Relaxed structures: ScRuGa3

In ScRuGa3, one Ga atom in 18 (14-fold site) was replaced by Zn, Cd or Sn. All runs used one cell of 30 atoms, in which the atoms and the lattice relaxed.

ScRuGa3 (Pm-3m), relaxed in r2SCAN:
{"group": "Pm-3m", "cell": {"a": 6.216}, "sites": [["Ga", "1b", 0.5, 0.5, 0.5], ["Ga", "8g", 0.2184, 0.2184, 0.2184], ["Ru", "3d", 0, 0, 0.5], ["Sc", "3c", 0, 0.5, 0.5]]}

ScRuGa3 (Pm-3m), relaxed in PBEsol:
{"group": "Pm-3m", "cell": {"a": 6.183}, "sites": [["Ga", "1b", 0.5, 0.5, 0.5], ["Ga", "8g", 0.2192, 0.2192, 0.2192], ["Ru", "3d", 0, 0, 0.5], ["Sc", "3c", 0, 0.5, 0.5]]}

ScRuGa3 (Pm-3m), relaxed in r2SCAN+D3(BJ)-ATM:
{"group": "Pm-3m", "cell": {"a": 6.196}, "sites": [["Ga", "1b", 0.5, 0.5, 0.5], ["Ga", "8g", 0.2188, 0.2188, 0.2188], ["Ru", "3d", 0, 0, 0.5], ["Sc", "3c", 0, 0.5, 0.5]]}

ScRuGa3 (Pm-3m), relaxed in HSE06:
{"group": "Pm-3m", "cell": {"a": 6.217}, "sites": [["Ga", "1b", 0.5, 0.5, 0.5], ["Ga", "8g", 0.2183, 0.2183, 0.2183], ["Ru", "3d", 0, 0, 0.5], ["Sc", "3c", 0, 0.5, 0.5]]}

Zn substituting for Ga (14-fold site) in ScRuGa3 (Pm-3m), 1 in 18, relaxed in r2SCAN:
{"group": "Fm-3m", "cell": {"a": 12.419}, "sites": [["Ga", "4a", 0, 0, 0], ["Ga", "32f", 0.135, 0.135, 0.365], ["Ga", "32f", 0.1457, 0.1457, 0.1457], ["Ru", "24d", 0, 0.25, 0.25], ["Sc", "24e", 0, 0, 0.2362], ["Zn", "4b", 0, 0, 0.5]]}

Zn substituting for Ga (14-fold site) in ScRuGa3 (Pm-3m), 1 in 18, relaxed in PBEsol:
{"group": "Fm-3m", "cell": {"a": 12.351}, "sites": [["Ga", "4a", 0, 0, 0], ["Ga", "32f", 0.1342, 0.1342, 0.3658], ["Ga", "32f", 0.1456, 0.1456, 0.1456], ["Ru", "24d", 0, 0.25, 0.25], ["Sc", "24e", 0, 0, 0.2358], ["Zn", "4b", 0, 0, 0.5]]}

Zn substituting for Ga (14-fold site) in ScRuGa3 (Pm-3m), 1 in 18, relaxed in r2SCAN+D3(BJ)-ATM:
{"group": "Fm-3m", "cell": {"a": 12.376}, "sites": [["Ga", "4a", 0, 0, 0], ["Ga", "32f", 0.1344, 0.1344, 0.3656], ["Ga", "32f", 0.1458, 0.1458, 0.1458], ["Ru", "24d", 0, 0.25, 0.25], ["Sc", "24e", 0, 0, 0.2355], ["Zn", "4b", 0, 0, 0.5]]}

Zn substituting for Ga (14-fold site) in ScRuGa3 (Pm-3m), 1 in 18, relaxed in HSE06:
{"group": "Fm-3m", "cell": {"a": 12.425}, "sites": [["Ga", "4a", 0, 0, 0], ["Ga", "32f", 0.1353, 0.1353, 0.3647], ["Ga", "32f", 0.1459, 0.1459, 0.1459], ["Ru", "24d", 0, 0.25, 0.25], ["Sc", "24e", 0, 0, 0.2361], ["Zn", "4b", 0, 0, 0.5]]}

Cd substituting for Ga (14-fold site) in ScRuGa3 (Pm-3m), 1 in 18, relaxed in r2SCAN:
{"group": "Fm-3m", "cell": {"a": 12.463}, "sites": [["Cd", "4b", 0, 0, 0.5], ["Ga", "4a", 0, 0, 0], ["Ga", "32f", 0.138, 0.138, 0.362], ["Ga", "32f", 0.1447, 0.1447, 0.1447], ["Ru", "24d", 0, 0.25, 0.25], ["Sc", "24e", 0, 0, 0.2372]]}

Cd substituting for Ga (14-fold site) in ScRuGa3 (Pm-3m), 1 in 18, relaxed in PBEsol:
{"group": "Fm-3m", "cell": {"a": 12.393}, "sites": [["Cd", "4b", 0, 0, 0.5], ["Ga", "4a", 0, 0, 0], ["Ga", "32f", 0.1374, 0.1374, 0.3626], ["Ga", "32f", 0.1442, 0.1442, 0.1442], ["Ru", "24d", 0, 0.25, 0.25], ["Sc", "24e", 0, 0, 0.2378]]}

Cd substituting for Ga (14-fold site) in ScRuGa3 (Pm-3m), 1 in 18, relaxed in r2SCAN+D3(BJ)-ATM:
{"group": "Fm-3m", "cell": {"a": 12.42}, "sites": [["Cd", "4b", 0, 0, 0.5], ["Ga", "4a", 0, 0, 0], ["Ga", "32f", 0.1376, 0.1376, 0.3624], ["Ga", "32f", 0.1447, 0.1447, 0.1447], ["Ru", "24d", 0, 0.25, 0.25], ["Sc", "24e", 0, 0, 0.2369]]}

Cd substituting for Ga (14-fold site) in ScRuGa3 (Pm-3m), 1 in 18, relaxed in HSE06:
{"group": "Fm-3m", "cell": {"a": 12.466}, "sites": [["Cd", "4b", 0, 0, 0.5], ["Ga", "4a", 0, 0, 0], ["Ga", "32f", 0.1381, 0.1381, 0.3619], ["Ga", "32f", 0.1449, 0.1449, 0.1449], ["Ru", "24d", 0, 0.25, 0.25], ["Sc", "24e", 0, 0, 0.2373]]}

Sn substituting for Ga (14-fold site) in ScRuGa3 (Pm-3m), 1 in 18, relaxed in r2SCAN:
{"group": "Fm-3m", "cell": {"a": 12.476}, "sites": [["Ga", "4a", 0, 0, 0], ["Ga", "32f", 0.1394, 0.1394, 0.1394], ["Ga", "32f", 0.1446, 0.1446, 0.3554], ["Ru", "24d", 0, 0.25, 0.25], ["Sc", "24e", 0, 0, 0.2521], ["Sn", "4b", 0, 0, 0.5]]}

Sn substituting for Ga (14-fold site) in ScRuGa3 (Pm-3m), 1 in 18, relaxed in PBEsol:
{"group": "Fm-3m", "cell": {"a": 12.407}, "sites": [["Ga", "4a", 0, 0, 0], ["Ga", "32f", 0.1385, 0.1385, 0.1385], ["Ga", "32f", 0.1445, 0.1445, 0.3555], ["Ru", "24d", 0, 0.25, 0.25], ["Sc", "24e", 0, 0, 0.2533], ["Sn", "4b", 0, 0, 0.5]]}

Sn substituting for Ga (14-fold site) in ScRuGa3 (Pm-3m), 1 in 18, relaxed in r2SCAN+D3(BJ)-ATM:
{"group": "Fm-3m", "cell": {"a": 12.434}, "sites": [["Ga", "4a", 0, 0, 0], ["Ga", "32f", 0.1391, 0.1391, 0.1391], ["Ga", "32f", 0.1445, 0.1445, 0.3555], ["Ru", "24d", 0, 0.25, 0.25], ["Sc", "24e", 0, 0, 0.2524], ["Sn", "4b", 0, 0, 0.5]]}

Sn substituting for Ga (14-fold site) in ScRuGa3 (Pm-3m), 1 in 18, relaxed in HSE06:
{"group": "Fm-3m", "cell": {"a": 12.477}, "sites": [["Ga", "4a", 0, 0, 0], ["Ga", "32f", 0.1388, 0.1388, 0.1388], ["Ga", "32f", 0.1453, 0.1453, 0.3547], ["Ru", "24d", 0, 0.25, 0.25], ["Sc", "24e", 0, 0, 0.254], ["Sn", "4b", 0, 0, 0.5]]}
